Relaxed structures: Ibam SiS2(010) on P212121 GeF2(100)

4 cells of SiS2(010) on 3 of GeF2(100), with [101] along [001]; the film is strained by +1.3% and −2.8% in the plane and +1.3% along its normal. The learned potential PET-MAD placed the film on the substrate, for up to three pairs of terminations. DFT then relaxed up to 6 Å on each side of the interface, with the rest of the substrate held and the rest of the film rigid, and the same atoms of each slab alone.

The interface (108 F, 54 Ge, 64 S and 32 Si atoms), relaxed in r2SCAN+rVV10:
258
Lattice="0 7.9519 0 -15.2709 0 0 0 0 53.76" pbc="T T F"
Ge -12.622 5.119 6.994
Ge -7.532 5.119 6.994
Ge -2.441 5.119 6.994
F -13.998 6.227 7.623
F -8.908 6.227 7.623
F -3.818 6.227 7.623
F -10.73 0.213 8.015
F -5.64 0.213 8.015
F -0.55 0.213 8.015
F -13.211 3.742 8.008
F -8.121 3.742 8.008
F -3.031 3.742 8.008
F -11.461 5.65 8.447
F -6.37 5.65 8.447
F -1.28 5.65 8.447
Ge -15.24 2.851 9.203
Ge -10.149 2.851 9.203
Ge -5.059 2.851 9.203
Ge -15.251 6.976 9.186
Ge -10.161 6.976 9.186
Ge -5.071 6.976 9.186
F -13.991 1.584 9.889
F -8.9 1.584 9.889
F -3.81 1.584 9.889
F -12.227 7.572 10.337
F -7.137 7.572 10.337
F -2.047 7.572 10.337
F -14.727 4.048 10.49
F -9.637 4.048 10.49
F -4.547 4.048 10.49
F -11.441 2.12 10.656
F -6.351 2.12 10.656
F -1.26 2.12 10.656
Ge -12.719 0.966 11.462
Ge -7.629 0.966 11.462
Ge -2.539 0.966 11.462
Ge -12.714 4.947 11.635
Ge -7.624 4.947 11.635
Ge -2.534 4.947 11.635
F -13.917 6.185 12.349
F -8.827 6.185 12.349
F -3.737 6.185 12.349
F -10.636 0.231 12.605
F -5.545 0.231 12.605
F -0.455 0.231 12.605
F -13.198 3.723 12.939
F -8.107 3.723 12.939
F -3.017 3.723 12.939
F -11.376 5.687 13.074
F -6.286 5.687 13.074
F -1.195 5.687 13.074
Ge -15.231 2.977 13.84
Ge -10.141 2.977 13.84
Ge -5.051 2.977 13.84
Ge -10.22 6.953 13.889
Ge -5.13 6.953 13.889
Ge -0.04 6.953 13.889
F -14.076 1.711 14.655
F -8.985 1.711 14.655
F -3.895 1.711 14.655
F -12.254 7.699 14.789
F -7.164 7.699 14.789
F -2.073 7.699 14.789
F -14.799 4.229 15.145
F -9.709 4.229 15.145
F -4.619 4.229 15.145
F -11.53 2.265 15.279
F -6.44 2.265 15.279
F -1.35 2.265 15.279
Ge -12.765 4.975 16.045
Ge -7.675 4.975 16.045
Ge -2.585 4.975 16.045
Ge -12.686 0.999 16.094
Ge -7.596 0.999 16.094
Ge -2.506 0.999 16.094
F -13.921 6.241 16.86
F -8.831 6.241 16.86
F -3.74 6.241 16.86
F -10.652 0.253 16.994
F -5.562 0.253 16.994
F -0.472 0.253 16.994
F -13.198 3.723 17.35
F -8.107 3.723 17.35
F -3.017 3.723 17.35
F -11.376 5.687 17.484
F -6.286 5.687 17.484
F -1.195 5.687 17.484
Ge -15.231 2.977 18.25
Ge -10.141 2.977 18.25
Ge -5.051 2.977 18.25
Ge -10.22 6.953 18.299
Ge -5.13 6.953 18.299
Ge -0.04 6.953 18.299
F -14.076 1.711 19.065
F -8.985 1.711 19.065
F -3.895 1.711 19.065
F -12.254 7.699 19.199
F -7.164 7.699 19.199
F -2.073 7.699 19.199
F -14.799 4.229 19.555
F -9.709 4.229 19.555
F -4.619 4.229 19.555
F -11.53 2.265 19.689
F -6.44 2.265 19.689
F -1.35 2.265 19.689
Ge -12.686 0.999 20.504
Ge -7.596 0.999 20.504
Ge -2.506 0.999 20.504
Ge -12.765 4.975 20.455
Ge -7.675 4.975 20.455
Ge -2.585 4.975 20.455
F -13.921 6.241 21.27
F -8.831 6.241 21.27
F -3.74 6.241 21.27
F -10.655 0.217 21.427
F -5.578 0.224 21.406
F -0.458 0.248 21.423
F -13.198 3.732 21.746
F -8.099 3.735 21.744
F -3.017 3.733 21.739
F -6.29 5.691 21.937
F -1.193 5.725 21.945
F -11.372 5.687 21.953
Ge -10.2 6.936 22.721
Ge -5.118 6.939 22.703
Ge -0.011 6.962 22.717
Ge -5.058 2.94 22.785
Ge -15.198 3.004 22.772
Ge -10.109 2.984 22.83
F -13.996 1.81 23.59
F -8.89 1.786 23.643
F -3.829 1.773 23.596
F -12.209 7.835 23.729
F -1.989 7.835 23.728
F -7.089 7.824 23.803
F -4.564 4.273 23.947
F -14.752 4.315 23.977
F -9.651 4.293 24.01
F -1.294 2.371 24.324
F -11.457 2.345 24.366
F -6.349 2.347 24.358
Ge -2.555 4.888 24.922
Ge -2.454 1.075 25.041
Ge -12.673 1.067 25.052
Ge -7.558 1.081 25.094
Ge -12.746 4.913 25.071
Ge -7.557 4.939 25.108
F -3.828 6.298 25.506
F -13.992 6.267 25.874
F -8.852 6.251 25.876
F -0.401 0.324 26.044
F -10.666 0.173 26.051
F -5.488 0.252 26.175
F -3.078 3.833 26.239
F -13.255 3.717 26.261
F -8.03 3.746 26.316
F -1.329 5.882 26.469
F -11.411 5.657 26.607
F -6.246 5.752 26.595
Ge -4.79 6.814 27.101
Ge -10.115 6.841 27.211
Ge -15.249 6.919 27.179
S -12.864 0.555 29.602
S -1.525 4.597 29.621
S -1.959 1.054 29.672
S -13.195 4.939 29.664
S -9.335 1.056 29.85
S -9.208 4.63 29.887
S -5.671 5.061 29.922
S -5.54 0.733 29.953
Si -1.7 2.842 30.808
Si -15.011 4.78 30.773
Si -13.078 6.743 30.794
Si -11.177 0.798 30.89
Si -3.662 0.901 30.947
Si -9.326 2.836 31.019
Si -7.453 4.85 31.069
Si -5.567 6.859 31.059
S -15.153 2.983 31.92
S -14.904 6.598 31.89
S -3.441 2.714 32.041
S -11.345 6.953 32.025
S -11.169 2.583 32.063
S -3.719 7.057 32.102
S -7.574 3.055 32.217
S -7.344 6.648 32.216
S -9.217 0.675 34.624
S -1.581 0.675 34.624
S -13.273 1.044 34.625
S -5.637 1.044 34.625
S -13.034 4.651 34.624
S -5.399 4.651 34.624
S -9.455 5.02 34.625
S -1.82 5.02 34.625
Si -15.062 0.858 35.766
Si -7.427 0.858 35.766
Si -13.154 2.847 35.753
Si -5.518 2.847 35.753
Si -11.244 4.834 35.766
Si -3.609 4.834 35.766
Si -9.336 6.823 35.753
Si -1.7 6.823 35.753
S -14.939 2.66 36.9
S -7.304 2.66 36.9
S -11.365 3.034 36.896
S -3.729 3.034 36.896
S -11.121 6.636 36.9
S -3.486 6.636 36.9
S -15.182 7.009 36.896
S -7.547 7.009 36.896
S -13.034 0.675 39.434
S -5.399 0.675 39.434
S -9.455 1.044 39.435
S -1.82 1.044 39.435
S -9.217 4.651 39.434
S -1.581 4.651 39.434
S -13.273 5.02 39.435
S -5.637 5.02 39.435
Si -11.244 0.858 40.577
Si -3.609 0.858 40.577
Si -9.336 2.847 40.563
Si -1.7 2.847 40.563
Si -15.062 4.834 40.577
Si -7.427 4.834 40.577
Si -13.154 6.823 40.563
Si -5.518 6.823 40.563
S -11.121 2.66 41.71
S -3.486 2.66 41.71
S -15.182 3.034 41.707
S -7.547 3.034 41.707
S -14.939 6.636 41.71
S -7.304 6.636 41.71
S -11.365 7.009 41.707
S -3.729 7.009 41.707
S -9.212 0.66 44.318
S -1.577 0.66 44.318
S -13.274 1.05 44.318
S -5.639 1.05 44.318
S -13.03 4.636 44.318
S -5.394 4.636 44.318
S -9.457 5.025 44.318
S -1.821 5.025 44.318
Si -15.06 0.857 45.463
Si -7.425 0.857 45.463
Si -13.149 2.842 45.462
Si -5.514 2.842 45.462
Si -11.243 4.833 45.463
Si -3.607 4.833 45.463
Si -9.331 6.818 45.462
Si -1.696 6.818 45.462
S -14.925 2.641 46.622
S -7.29 2.641 46.622
S -11.369 3.045 46.617
S -3.733 3.045 46.617
S -11.107 6.617 46.622
S -3.472 6.617 46.622
S -15.186 7.021 46.617
S -7.551 7.021 46.617

The strained slab of Ibam SiS2(010) alone (64 S and 32 Si atoms), relaxed in r2SCAN+rVV10:
96
Lattice="0 7.9519 0 -15.2709 0 0 0 0 30.24" pbc="T T F"
S -13.006 0.665 6.659
S -5.372 0.666 6.66
S -9.45 1.067 6.662
S -1.814 1.067 6.661
S -9.191 4.641 6.659
S -1.553 4.641 6.659
S -13.267 5.042 6.661
S -5.633 5.043 6.662
Si -11.23 0.865 7.82
Si -3.594 0.866 7.819
Si -9.323 2.855 7.815
Si -1.687 2.855 7.814
Si -15.047 4.842 7.819
Si -7.413 4.842 7.819
Si -13.14 6.831 7.813
Si -5.505 6.831 7.815
S -11.106 2.66 8.964
S -3.469 2.66 8.964
S -15.171 3.048 8.963
S -7.537 3.048 8.964
S -14.921 6.635 8.965
S -7.288 6.636 8.964
S -11.355 7.024 8.964
S -3.718 7.024 8.963
S -9.201 0.684 11.583
S -1.566 0.684 11.583
S -13.258 1.053 11.584
S -5.622 1.053 11.584
S -13.019 4.66 11.583
S -5.384 4.66 11.583
S -9.44 5.029 11.584
S -1.804 5.029 11.584
Si -15.047 0.867 12.725
Si -7.411 0.867 12.725
Si -13.138 2.857 12.712
Si -5.503 2.857 12.712
Si -11.229 4.843 12.725
Si -3.594 4.843 12.725
Si -9.321 6.833 12.712
Si -1.685 6.833 12.712
S -14.924 2.669 13.859
S -7.288 2.669 13.859
S -11.35 3.043 13.856
S -3.714 3.043 13.856
S -11.106 6.645 13.859
S -3.471 6.645 13.859
S -15.167 7.019 13.856
S -7.532 7.019 13.856
S -13.019 0.684 16.393
S -5.384 0.684 16.393
S -9.44 1.053 16.394
S -1.804 1.053 16.394
S -9.201 4.66 16.393
S -1.566 4.66 16.393
S -13.258 5.029 16.394
S -5.622 5.029 16.394
Si -11.229 0.867 17.536
Si -3.594 0.867 17.536
Si -9.321 2.857 17.523
Si -1.685 2.857 17.523
Si -15.047 4.843 17.536
Si -7.411 4.843 17.536
Si -13.138 6.833 17.523
Si -5.503 6.833 17.523
S -11.106 2.669 18.669
S -3.471 2.669 18.669
S -15.167 3.043 18.666
S -7.532 3.043 18.666
S -14.924 6.645 18.669
S -7.288 6.645 18.669
S -11.35 7.019 18.666
S -3.714 7.019 18.666
S -9.197 0.67 21.277
S -1.561 0.67 21.277
S -13.259 1.059 21.277
S -5.623 1.059 21.277
S -13.014 4.646 21.277
S -5.379 4.646 21.277
S -9.441 5.035 21.277
S -1.806 5.035 21.277
Si -15.045 0.866 22.422
Si -7.41 0.866 22.422
Si -13.134 2.851 22.421
Si -5.498 2.851 22.421
Si -11.227 4.842 22.422
Si -3.592 4.842 22.422
Si -9.316 6.827 22.421
Si -1.681 6.827 22.421
S -14.91 2.651 23.582
S -7.274 2.651 23.582
S -11.353 3.054 23.576
S -3.718 3.054 23.576
S -11.092 6.627 23.582
S -3.457 6.627 23.582
S -15.171 7.03 23.576
S -7.536 7.03 23.576
